Relaxed surfaces of Ge2MnO6 (P42/mnm)

Miller indices refer to the conventional cell with roughly a = 4.4 Å, c = 8.6 Å. A slab's termination, or an adsorbate's site, needn't be the most stable one. Unless it was free, the lattice is the bulk crystal's, which may come from another functional.

A (110) slab (32 Ge, 16 Mn and 96 O atoms), relaxed in r2SCAN:
144
Lattice="8.631 0 0 0 12.4504 0 0 0 26.0328" pbc="T T F"
O 1.417 3.105 7.081
O 4.316 3.115 7.119
O 7.214 3.105 7.081
O 1.417 9.331 7.081
O 4.316 9.34 7.119
O 7.214 9.331 7.081
O 0 1.163 8.199
O 2.846 1.161 8.212
O 5.785 1.161 8.212
Mn 0 3.112 8.16
Ge 2.867 3.116 8.182
Ge 5.764 3.116 8.182
O 0 5.065 8.19
O 2.845 5.07 8.206
O 5.786 5.07 8.206
O 0 7.388 8.199
O 2.846 7.387 8.212
O 5.785 7.387 8.212
Mn 0 9.337 8.16
Ge 2.867 9.342 8.182
Ge 5.764 9.342 8.182
O 0 11.29 8.19
O 2.845 11.296 8.206
O 5.786 11.296 8.206
Mn 4.316 0.003 8.443
Mn 4.316 6.229 8.443
Ge 1.427 0.001 8.504
Ge 7.204 0.001 8.504
Ge 1.427 6.226 8.504
Ge 7.204 6.226 8.504
O 1.471 3.119 9.501
O 4.316 3.116 9.535
O 7.16 3.119 9.501
O 1.471 9.344 9.501
O 4.316 9.342 9.535
O 7.16 9.344 9.501
O 4.316 0.003 10.242
O 4.316 6.229 10.242
O 1.442 0.001 10.301
O 7.189 0.001 10.301
O 1.442 6.226 10.301
O 7.189 6.226 10.301
Ge 1.442 3.116 11.341
Ge 7.189 3.116 11.341
Ge 1.442 9.341 11.341
Ge 7.189 9.341 11.341
O 0 1.903 11.436
O 2.873 1.896 11.443
O 5.758 1.896 11.443
Mn 4.316 3.115 11.37
O 0 4.328 11.44
O 2.874 4.335 11.445
O 5.757 4.335 11.445
O 0 8.128 11.436
O 2.873 8.121 11.443
O 5.758 8.121 11.443
Mn 4.316 9.34 11.37
O 0 10.554 11.44
O 2.874 10.56 11.445
O 5.757 10.56 11.445
Mn 0 0.003 11.547
Ge 2.873 0.003 11.534
Ge 5.758 0.003 11.534
Mn 0 6.228 11.547
Ge 2.873 6.229 11.534
Ge 5.758 6.229 11.534
O 1.439 0.003 12.717
O 4.316 0.004 12.67
O 7.192 0.003 12.717
O 1.439 6.229 12.717
O 4.316 6.229 12.67
O 7.192 6.229 12.717
O 1.439 3.113 13.315
O 7.192 3.113 13.315
O 1.439 9.339 13.315
O 7.192 9.339 13.315
O 4.316 3.113 13.362
O 4.316 9.338 13.362
Mn 0 3.114 14.487
Ge 2.873 3.113 14.498
Ge 5.758 3.113 14.498
Mn 0 9.339 14.487
Ge 2.873 9.338 14.498
Ge 5.758 9.338 14.498
O 0 1.214 14.597
O 2.874 1.22 14.59
O 5.757 1.22 14.59
O 0 5.014 14.593
O 2.873 5.006 14.587
O 5.758 5.006 14.587
O 0 7.439 14.597
O 2.874 7.445 14.59
O 5.757 7.445 14.59
O 0 11.239 14.593
O 2.873 11.232 14.587
O 5.758 11.232 14.587
Ge 1.443 0.001 14.691
Mn 4.316 -0.001 14.663
Ge 7.188 0.001 14.691
Ge 1.443 6.226 14.691
Mn 4.316 6.225 14.663
Ge 7.188 6.226 14.691
O 1.442 3.112 15.732
O 7.189 3.112 15.732
O 1.442 9.338 15.732
O 7.189 9.338 15.732
O 4.316 3.114 15.789
O 4.316 9.34 15.789
O 1.471 6.222 16.531
O 4.316 6.221 16.498
O 7.16 6.222 16.531
O 1.471 12.447 16.531
O 4.316 12.447 16.498
O 7.16 12.447 16.531
Ge 1.428 3.107 17.529
Ge 7.203 3.107 17.529
Ge 1.428 9.332 17.529
Ge 7.203 9.332 17.529
Mn 4.316 3.107 17.589
Mn 4.316 9.332 17.589
O 0 1.947 17.841
O 2.845 1.949 17.823
O 5.786 1.949 17.823
O 0 4.27 17.834
O 2.846 4.266 17.824
O 5.785 4.266 17.824
O 0 8.172 17.841
O 2.845 8.175 17.823
O 5.786 8.175 17.823
O 0 10.495 17.834
O 2.846 10.491 17.824
O 5.785 10.491 17.824
Mn 0 6.218 17.872
Ge 2.867 6.221 17.851
Ge 5.764 6.221 17.851
Mn 0 12.443 17.872
Ge 2.867 12.446 17.851
Ge 5.764 12.446 17.851
O 4.316 6.221 18.913
O 4.316 12.447 18.913
O 1.417 6.214 18.952
O 7.214 6.214 18.952
O 1.417 12.439 18.952
O 7.214 12.439 18.952

A (100) slab (16 Ge, 8 Mn and 48 O atoms), relaxed in r2SCAN:
72
Lattice="4.4019 0 0 0 8.631 0 0 0 31.3943" pbc="T T F"
O 2.793 0 7.03
O 2.891 2.882 7.073
O 2.891 5.749 7.073
Ge 2.3 1.434 8.026
Mn 2.301 4.316 7.978
Ge 2.3 7.197 8.026
O 1.236 2.83 8.742
O 1.236 5.801 8.742
O 1.234 0 8.792
O 3.517 4.316 9.343
O 3.517 1.433 9.384
O 3.517 7.198 9.384
Mn 0.029 0 10.206
Ge 0.041 2.869 10.171
Ge 0.041 5.762 10.171
O 0.893 1.441 11.034
O 0.897 4.316 10.994
O 0.893 7.19 11.034
O 3.097 2.872 11.539
O 3.097 5.759 11.539
O 3.082 0 11.575
Ge 2.229 1.437 12.399
Mn 2.238 4.316 12.381
Ge 2.229 7.194 12.399
O 1.366 2.874 13.231
O 1.366 5.757 13.231
O 1.359 0 13.251
O 3.567 4.316 13.741
O 3.567 1.448 13.752
O 3.567 7.183 13.752
Mn 0.028 0 14.599
Ge 0.027 2.878 14.594
Ge 0.027 5.753 14.594
O 0.886 1.445 15.445
O 0.883 4.316 15.438
O 0.886 7.186 15.445
O 3.087 2.87 15.949
O 3.087 5.761 15.949
O 3.084 0 15.957
Ge 2.228 1.437 16.801
Mn 2.229 4.316 16.796
Ge 2.228 7.194 16.801
O 1.366 2.867 17.642
O 1.366 5.764 17.642
O 1.366 0 17.653
O 3.56 4.316 18.144
O 3.567 1.441 18.163
O 3.567 7.19 18.163
Mn 0.037 0 19.013
Ge 0.028 2.879 18.996
Ge 0.028 5.752 18.996
O 0.881 4.316 19.819
O 0.896 1.443 19.855
O 0.896 7.188 19.855
O 3.098 0 20.401
O 3.094 2.874 20.36
O 3.094 5.757 20.36
Ge 2.242 1.447 21.223
Mn 2.23 4.316 21.189
Ge 2.242 7.184 21.223
O 1.316 2.882 22.01
O 1.316 5.749 22.01
O 1.316 0 22.051
O 3.434 4.316 22.603
O 3.437 1.486 22.653
O 3.437 7.145 22.653
Mn 0.1 0 23.416
Ge 0.099 2.881 23.368
Ge 0.099 5.75 23.368
O 0.69 1.434 24.321
O 0.69 7.197 24.321
O 0.593 4.316 24.364

A (110) slab (48 Ge, 24 Mn and 144 O atoms), relaxed in r2SCAN with the first 72 atoms held:
216
Lattice="8.631 0 0 0 12.4504 0 0 0 32.258" pbc="T T F"
O 1.445 3.113 13.365
O 4.316 3.113 13.365
O 7.186 3.113 13.365
O 1.445 9.338 13.365
O 4.316 9.338 13.365
O 7.186 9.338 13.365
Ge 1.437 0 14.573
Mn 4.316 0 14.573
Ge 7.194 0 14.573
O 0 1.207 14.573
O 2.87 1.207 14.573
O 5.761 1.207 14.573
Mn 0 3.113 14.573
Ge 2.878 3.113 14.573
Ge 5.753 3.113 14.573
O 0 5.018 14.573
O 2.87 5.018 14.573
O 5.761 5.018 14.573
Ge 1.437 6.225 14.573
Mn 4.316 6.225 14.573
Ge 7.194 6.225 14.573
O 0 7.433 14.573
O 2.87 7.433 14.573
O 5.761 7.433 14.573
Mn 0 9.338 14.573
Ge 2.878 9.338 14.573
Ge 5.753 9.338 14.573
O 0 11.243 14.573
O 2.87 11.243 14.573
O 5.761 11.243 14.573
O 1.445 3.113 15.78
O 4.316 3.113 15.78
O 7.186 3.113 15.78
O 1.445 9.338 15.78
O 4.316 9.338 15.78
O 7.186 9.338 15.78
O 1.445 0 16.478
O 4.316 0 16.478
O 7.186 0 16.478
O 1.445 6.225 16.478
O 4.316 6.225 16.478
O 7.186 6.225 16.478
Mn 0 0 17.685
Ge 2.878 0 17.685
Ge 5.753 0 17.685
O 0 1.905 17.685
O 2.87 1.905 17.685
O 5.761 1.905 17.685
Ge 1.437 3.113 17.685
Mn 4.316 3.113 17.685
Ge 7.194 3.113 17.685
O 0 4.32 17.685
O 2.87 4.32 17.685
O 5.761 4.32 17.685
Mn 0 6.225 17.685
Ge 2.878 6.225 17.685
Ge 5.753 6.225 17.685
O 0 8.13 17.685
O 2.87 8.13 17.685
O 5.761 8.13 17.685
Ge 1.437 9.338 17.685
Mn 4.316 9.338 17.685
Ge 7.194 9.338 17.685
O 0 10.545 17.685
O 2.87 10.545 17.685
O 5.761 10.545 17.685
O 1.445 0 18.893
O 4.316 0 18.893
O 7.186 0 18.893
O 1.445 6.225 18.893
O 4.316 6.225 18.893
O 7.186 6.225 18.893
O 1.417 3.102 7.111
O 4.316 3.113 7.14
O 7.214 3.102 7.111
O 1.417 9.328 7.111
O 4.316 9.338 7.14
O 7.214 9.328 7.111
O 0 1.161 8.194
O 2.846 1.158 8.205
O 5.785 1.158 8.205
Mn 0 3.108 8.19
Ge 2.871 3.115 8.213
Ge 5.76 3.115 8.213
O 0 5.062 8.185
O 2.844 5.069 8.2
O 5.787 5.069 8.2
O 0 7.386 8.194
O 2.846 7.383 8.205
O 5.785 7.383 8.205
Mn 0 9.334 8.19
Ge 2.871 9.34 8.213
Ge 5.76 9.34 8.213
O 0 11.287 8.185
O 2.844 11.294 8.2
O 5.787 11.294 8.2
Mn 4.316 0.003 8.425
Mn 4.316 6.228 8.425
Ge 1.427 6.223 8.483
Ge 7.204 6.223 8.483
Ge 1.427 12.448 8.483
Ge 7.204 12.448 8.483
O 1.472 3.116 9.534
O 7.159 3.116 9.534
O 1.472 9.341 9.534
O 7.159 9.341 9.534
O 4.316 3.114 9.555
O 4.316 9.34 9.555
O 4.316 0.001 10.235
O 4.316 6.226 10.235
O 1.441 -0.001 10.28
O 7.19 -0.001 10.28
O 1.441 6.225 10.28
O 7.19 6.225 10.28
Ge 1.444 3.114 11.395
Mn 4.316 3.112 11.413
Ge 7.187 3.114 11.395
Ge 1.444 9.339 11.395
Mn 4.316 9.338 11.413
Ge 7.187 9.339 11.395
Mn 0 0.001 11.51
Ge 2.875 0.001 11.501
Ge 5.756 0.001 11.501
O 0 1.898 11.455
O 2.874 1.888 11.456
O 5.757 1.888 11.456
O 0 4.33 11.457
O 2.875 4.339 11.457
O 5.756 4.339 11.457
Mn 0 6.226 11.51
Ge 2.875 6.226 11.501
Ge 5.756 6.226 11.501
O 0 8.123 11.455
O 2.874 8.114 11.456
O 5.757 8.114 11.456
O 0 10.555 11.457
O 2.875 10.564 11.457
O 5.756 10.564 11.457
O 1.44 0.001 12.678
O 4.316 0.002 12.658
O 7.191 0.001 12.678
O 1.44 6.226 12.678
O 4.316 6.227 12.658
O 7.191 6.226 12.678
O 1.439 3.113 19.58
O 4.316 3.113 19.599
O 7.192 3.113 19.58
O 1.439 9.338 19.58
O 4.316 9.339 19.599
O 7.192 9.338 19.58
Mn 4.316 -0.001 20.845
O 0 1.217 20.802
O 2.875 1.226 20.802
O 5.756 1.226 20.802
Mn 0 3.113 20.751
Ge 2.875 3.113 20.757
Ge 5.756 3.113 20.757
O 0 5.011 20.802
O 2.874 5.001 20.802
O 5.757 5.001 20.802
Mn 4.316 6.224 20.845
O 0 7.442 20.802
O 2.875 7.451 20.802
O 5.756 7.451 20.802
Mn 0 9.339 20.751
Ge 2.875 9.338 20.757
Ge 5.756 9.338 20.757
O 0 11.236 20.802
O 2.874 11.226 20.802
O 5.757 11.226 20.802
Ge 1.445 0.001 20.863
Ge 7.186 0.001 20.863
Ge 1.445 6.226 20.863
Ge 7.186 6.226 20.863
O 1.441 3.113 21.978
O 4.316 3.115 22.022
O 7.19 3.113 21.978
O 1.441 9.338 21.978
O 4.316 9.34 22.022
O 7.19 9.338 21.978
O 1.472 0.001 22.724
O 4.316 0.001 22.703
O 7.159 0.001 22.724
O 1.472 6.226 22.724
O 4.316 6.226 22.703
O 7.159 6.226 22.724
Ge 1.427 3.11 23.776
Mn 4.316 3.114 23.833
Ge 7.204 3.11 23.776
Ge 1.427 9.335 23.776
Mn 4.316 9.339 23.833
Ge 7.204 9.335 23.776
Ge 2.871 0.001 24.045
Ge 5.76 0.001 24.045
Ge 2.871 6.227 24.045
Ge 5.76 6.227 24.045
O 0 1.949 24.072
O 2.844 1.955 24.057
O 5.787 1.955 24.057
O 0 4.273 24.065
O 2.846 4.27 24.055
O 5.785 4.27 24.055
Mn 0 6.22 24.068
O 0 8.174 24.072
O 2.844 8.18 24.057
O 5.787 8.18 24.057
O 0 10.498 24.065
O 2.846 10.495 24.055
O 5.785 10.495 24.055
Mn 0 12.445 24.068
O 4.316 0 25.118
O 1.417 6.215 25.148
O 4.316 6.226 25.118
O 7.214 6.215 25.148
O 1.417 12.44 25.148
O 7.214 12.44 25.148
